Relaxed crystal structures

CsYFe4As4 (P4/mmm), relaxed in r2SCAN:
{"group": "P4/mmm", "cell": {"a": 3.92, "c": 13.383}, "sites": [["Y", "1a", 0, 0, 0], ["Cs", "1d", 0.5, 0.5, 0.5], ["Fe", "4i", 0, 0.5, 0.2131], ["As", "2h", 0.5, 0.5, 0.1083], ["As", "2g", 0, 0, 0.3175]]}
